Relaxed surfaces of TmNiIr (Imma)

Miller indices refer to the conventional cell with roughly a = 5.0 Å, b = 5.4 Å, c = 7.3 Å. A slab's termination, or an adsorbate's site, needn't be the most stable one. Unless it was free, the lattice is the bulk crystal's, which may come from another functional.

A (001) slab (12 Ir, 12 Ni and 12 Tm atoms), relaxed in RPBE:
36
Lattice="5.0499 0 0 0 10.815 0 0 0 26.3187" pbc="T T F"
Ni 1.317 1.357 7.875
Ni 3.733 1.357 7.875
Tm 2.525 4.012 8.511
Tm 2.525 9.509 8.497
Ir 0 2.768 9.488
Ir 0 10.755 9.481
Ir 0 5.485 9.575
Ir 0 8.029 9.56
Tm 2.525 1.348 10.378
Tm 2.525 6.764 10.447
Ni 1.283 4.068 11.305
Ni 3.767 4.068 11.305
Ni 1.284 9.448 11.284
Ni 3.766 9.448 11.284
Tm 0 1.368 12.229
Tm 0 6.743 12.293
Ir 2.525 0 13.136
Ir 2.525 2.704 13.159
Ir 2.525 5.407 13.183
Ir 2.525 8.111 13.159
Tm 0 9.479 14.026
Tm 0 4.039 14.09
Ni 1.283 1.339 15.014
Ni 3.767 1.339 15.014
Ni 1.284 6.774 15.035
Ni 3.766 6.774 15.035
Tm 2.525 4.059 15.94
Tm 2.525 9.459 15.872
Ir 0 10.737 16.743
Ir 0 2.639 16.83
Ir 0 5.467 16.838
Ir 0 8.193 16.759
Tm 2.525 1.396 17.808
Tm 2.525 6.714 17.822
Ni 1.317 4.051 18.444
Ni 3.733 4.051 18.444

A (001) slab with N added as an adsorbate (24 Ir, 1 N, 24 Ni and 24 Tm atoms), relaxed in RPBE with the first 40 atoms held:
73
Lattice="10.0997 0 0 0 10.815 0 0 0 26.3187" pbc="T T F"
Ni 1.317 1.357 6.625
Ni 3.733 1.357 6.625
Ni 6.367 1.357 6.625
Ni 8.783 1.357 6.625
Tm 2.525 9.509 7.247
Tm 7.575 9.509 7.247
Tm 2.525 4.012 7.261
Tm 7.575 4.012 7.261
Ir 0 2.768 8.238
Ir 5.05 2.768 8.238
Ir 0 10.755 8.231
Ir 5.05 10.755 8.231
Ir 0 5.485 8.325
Ir 5.05 5.485 8.325
Ir 0 8.029 8.31
Ir 5.05 8.029 8.31
Tm 2.525 1.348 9.128
Tm 7.575 1.348 9.128
Tm 2.525 6.764 9.197
Tm 7.575 6.764 9.197
Ni 1.284 9.448 10.034
Ni 3.766 9.448 10.034
Ni 6.334 9.448 10.034
Ni 8.816 9.448 10.034
Ni 1.283 4.068 10.055
Ni 3.767 4.068 10.055
Ni 6.332 4.068 10.055
Ni 8.817 4.068 10.055
Tm 0 1.368 10.979
Tm 5.05 1.368 10.979
Tm 0 6.743 11.043
Tm 5.05 6.743 11.043
Ir 2.525 0 11.886
Ir 7.575 0 11.886
Ir 2.525 2.704 11.909
Ir 7.575 2.704 11.909
Ir 2.525 5.407 11.933
Ir 7.575 5.407 11.933
Ir 2.525 8.111 11.909
Ir 7.575 8.111 11.909
Tm 5.057 4.036 12.84
Tm 10.093 4.036 12.84
Tm -0.001 9.479 12.774
Tm 5.05 9.479 12.774
Ni 1.281 1.327 13.765
Ni 3.768 1.326 13.765
Ni 6.334 1.347 13.751
Ni 8.816 1.347 13.751
Ni 1.283 6.761 13.772
Ni 3.767 6.761 13.772
Ni 6.326 6.78 13.781
Ni 8.824 6.78 13.781
Tm 2.525 9.434 14.623
Tm 7.575 9.452 14.62
Tm 2.525 4.045 14.67
Tm 7.575 4.139 14.712
Ir 0.01 8.177 15.509
Ir 5.04 8.177 15.509
Ir 5.069 10.73 15.489
Ir 10.081 10.73 15.489
Ir 5.074 2.644 15.579
Ir 10.075 2.643 15.579
Ir 0.033 5.456 15.568
Ir 5.017 5.456 15.568
Tm 2.525 1.378 16.542
Tm 7.572 1.436 16.517
Tm 2.526 6.69 16.57
Tm 7.575 6.804 16.747
Ni 1.338 4.023 17.181
Ni 3.712 4.023 17.181
Ni 6.246 4.138 17.29
Ni 8.905 4.139 17.29
N 7.576 5.03 18.037

A (001) slab with N added as an adsorbate (24 Ir, 1 N, 24 Ni and 24 Tm atoms), relaxed in RPBE with the first 40 atoms held:
73
Lattice="10.0997 0 0 0 10.815 0 0 0 26.3187" pbc="T T F"
Ni 1.317 1.357 6.625
Ni 3.733 1.357 6.625
Ni 6.367 1.357 6.625
Ni 8.783 1.357 6.625
Tm 2.525 9.509 7.247
Tm 7.575 9.509 7.247
Tm 2.525 4.012 7.261
Tm 7.575 4.012 7.261
Ir 0 2.768 8.238
Ir 5.05 2.768 8.238
Ir 0 10.755 8.231
Ir 5.05 10.755 8.231
Ir 0 5.485 8.325
Ir 5.05 5.485 8.325
Ir 0 8.029 8.31
Ir 5.05 8.029 8.31
Tm 2.525 1.348 9.128
Tm 7.575 1.348 9.128
Tm 2.525 6.764 9.197
Tm 7.575 6.764 9.197
Ni 1.284 9.448 10.034
Ni 3.766 9.448 10.034
Ni 6.334 9.448 10.034
Ni 8.816 9.448 10.034
Ni 1.283 4.068 10.055
Ni 3.767 4.068 10.055
Ni 6.332 4.068 10.055
Ni 8.817 4.068 10.055
Tm 0 1.368 10.979
Tm 5.05 1.368 10.979
Tm 0 6.743 11.043
Tm 5.05 6.743 11.043
Ir 2.525 0 11.886
Ir 7.575 0 11.886
Ir 2.525 2.704 11.909
Ir 7.575 2.704 11.909
Ir 2.525 5.407 11.933
Ir 7.575 5.407 11.933
Ir 2.525 8.111 11.909
Ir 7.575 8.111 11.909
Tm 0.001 4.041 12.84
Tm 5.063 4.038 12.829
Tm 5.009 9.479 12.761
Tm 10.076 9.48 12.788
Ni 3.781 1.345 13.739
Ni 1.302 1.346 13.751
Ni 6.339 1.329 13.768
Ni 8.844 1.339 13.758
Ni 1.297 6.772 13.784
Ni 3.776 6.765 13.763
Ni 6.333 6.779 13.787
Ni 8.835 6.779 13.786
Tm 2.462 9.454 14.64
Tm 7.479 9.451 14.628
Tm 2.535 4.059 14.673
Tm 7.589 4.052 14.698
Ir 4.998 8.184 15.503
Ir 5.006 10.736 15.484
Ir 10.076 0.029 15.567
Ir 0.014 2.646 15.575
Ir 5.055 2.643 15.583
Ir 5.05 5.449 15.589
Ir 0.007 5.468 15.591
Ir 10.044 8.094 15.594
N 8.963 9.498 16.417
Tm 2.563 1.42 16.554
Tm 7.497 1.353 16.567
Tm 2.553 6.683 16.573
Tm 7.468 6.726 16.586
Ni 3.736 4.046 17.202
Ni 6.37 4.039 17.203
Ni 8.785 4.044 17.18
Ni 1.323 4.051 17.183

A (001) slab with O added as an adsorbate (24 Ir, 24 Ni, 1 O and 24 Tm atoms), relaxed in RPBE with the first 40 atoms held:
73
Lattice="10.0997 0 0 0 10.815 0 0 0 26.3187" pbc="T T F"
Ni 1.317 1.357 6.625
Ni 3.733 1.357 6.625
Ni 6.367 1.357 6.625
Ni 8.783 1.357 6.625
Tm 2.525 9.509 7.247
Tm 7.575 9.509 7.247
Tm 2.525 4.012 7.261
Tm 7.575 4.012 7.261
Ir 0 2.768 8.238
Ir 5.05 2.768 8.238
Ir 0 10.755 8.231
Ir 5.05 10.755 8.231
Ir 0 5.485 8.325
Ir 5.05 5.485 8.325
Ir 0 8.029 8.31
Ir 5.05 8.029 8.31
Tm 2.525 1.348 9.128
Tm 7.575 1.348 9.128
Tm 2.525 6.764 9.197
Tm 7.575 6.764 9.197
Ni 1.284 9.448 10.034
Ni 3.766 9.448 10.034
Ni 6.334 9.448 10.034
Ni 8.816 9.448 10.034
Ni 1.283 4.068 10.055
Ni 3.767 4.068 10.055
Ni 6.332 4.068 10.055
Ni 8.817 4.068 10.055
Tm 0 1.368 10.979
Tm 5.05 1.368 10.979
Tm 0 6.743 11.043
Tm 5.05 6.743 11.043
Ir 2.525 0 11.886
Ir 7.575 0 11.886
Ir 2.525 2.704 11.909
Ir 7.575 2.704 11.909
Ir 2.525 5.407 11.933
Ir 7.575 5.407 11.933
Ir 2.525 8.111 11.909
Ir 7.575 8.111 11.909
Tm 0.005 4.03 12.843
Tm 5.044 4.03 12.843
Tm 0.004 9.479 12.776
Tm 5.046 9.479 12.776
Ni 1.279 1.343 13.756
Ni 3.77 1.343 13.756
Ni 6.331 1.331 13.764
Ni 8.818 1.331 13.764
Ni 1.276 6.78 13.78
Ni 3.774 6.78 13.779
Ni 6.333 6.775 13.774
Ni 8.817 6.775 13.774
Tm 2.525 9.439 14.633
Tm 7.575 9.452 14.623
Tm 7.575 4.047 14.678
Tm 2.525 4.108 14.703
Ir 5.06 8.187 15.507
Ir 10.089 8.187 15.507
Ir 0.006 10.741 15.494
Ir 5.044 10.741 15.494
Ir 0.042 2.645 15.599
Ir 5.008 2.645 15.599
Ir 5.084 5.455 15.555
Ir 10.065 5.455 15.555
Tm 2.525 1.429 16.532
Tm 7.575 1.392 16.551
Tm 7.575 6.703 16.567
Tm 2.525 6.743 16.765
Ni 6.38 4.047 17.181
Ni 8.77 4.047 17.181
Ni 1.258 4.126 17.255
Ni 3.791 4.126 17.255
O 2.525 5.206 18.177

A (001) slab with O added as an adsorbate (24 Ir, 24 Ni, 1 O and 24 Tm atoms), relaxed in RPBE with the first 40 atoms held:
73
Lattice="10.0997 0 0 0 10.815 0 0 0 26.3187" pbc="T T F"
Ni 1.317 1.357 6.625
Ni 3.733 1.357 6.625
Ni 6.367 1.357 6.625
Ni 8.783 1.357 6.625
Tm 2.525 9.509 7.247
Tm 7.575 9.509 7.247
Tm 2.525 4.012 7.261
Tm 7.575 4.012 7.261
Ir 0 2.768 8.238
Ir 5.05 2.768 8.238
Ir 0 10.755 8.231
Ir 5.05 10.755 8.231
Ir 0 5.485 8.325
Ir 5.05 5.485 8.325
Ir 0 8.029 8.31
Ir 5.05 8.029 8.31
Tm 2.525 1.348 9.128
Tm 7.575 1.348 9.128
Tm 2.525 6.764 9.197
Tm 7.575 6.764 9.197
Ni 1.284 9.448 10.034
Ni 3.766 9.448 10.034
Ni 6.334 9.448 10.034
Ni 8.816 9.448 10.034
Ni 1.283 4.068 10.055
Ni 3.767 4.068 10.055
Ni 6.332 4.068 10.055
Ni 8.817 4.068 10.055
Tm 0 1.368 10.979
Tm 5.05 1.368 10.979
Tm 0 6.743 11.043
Tm 5.05 6.743 11.043
Ir 2.525 0 11.886
Ir 7.575 0 11.886
Ir 2.525 2.704 11.909
Ir 7.575 2.704 11.909
Ir 2.525 5.407 11.933
Ir 7.575 5.407 11.933
Ir 2.525 8.111 11.909
Ir 7.575 8.111 11.909
Tm 0.005 4.036 12.833
Tm 5.045 4.036 12.833
Tm 0.042 9.479 12.797
Tm 5.008 9.479 12.797
Ni 6.326 1.36 13.73
Ni 8.823 1.36 13.73
Ni 1.277 1.336 13.785
Ni 3.772 1.336 13.785
Ni 6.324 6.748 13.754
Ni 8.826 6.748 13.754
Ni 1.291 6.782 13.794
Ni 3.759 6.782 13.794
Tm 7.575 9.471 14.565
Tm 2.525 4.017 14.715
Tm 7.575 4.057 14.686
Tm 2.525 9.518 14.869
Ir 5.127 8.182 15.479
Ir 10.022 8.182 15.479
Ir 5.194 10.754 15.472
Ir 9.956 10.754 15.472
Ir 5.052 2.658 15.591
Ir 10.098 2.658 15.591
Ir 0 5.456 15.575
Ir 5.05 5.456 15.575
Tm 7.575 1.376 16.543
Tm 2.525 6.712 16.584
Tm 7.575 6.727 16.557
Tm 2.525 1.363 16.721
O 2.525 10.145 16.86
Ni 1.307 4.113 17.224
Ni 3.742 4.113 17.224
Ni 6.366 4.069 17.205
Ni 8.784 4.069 17.205
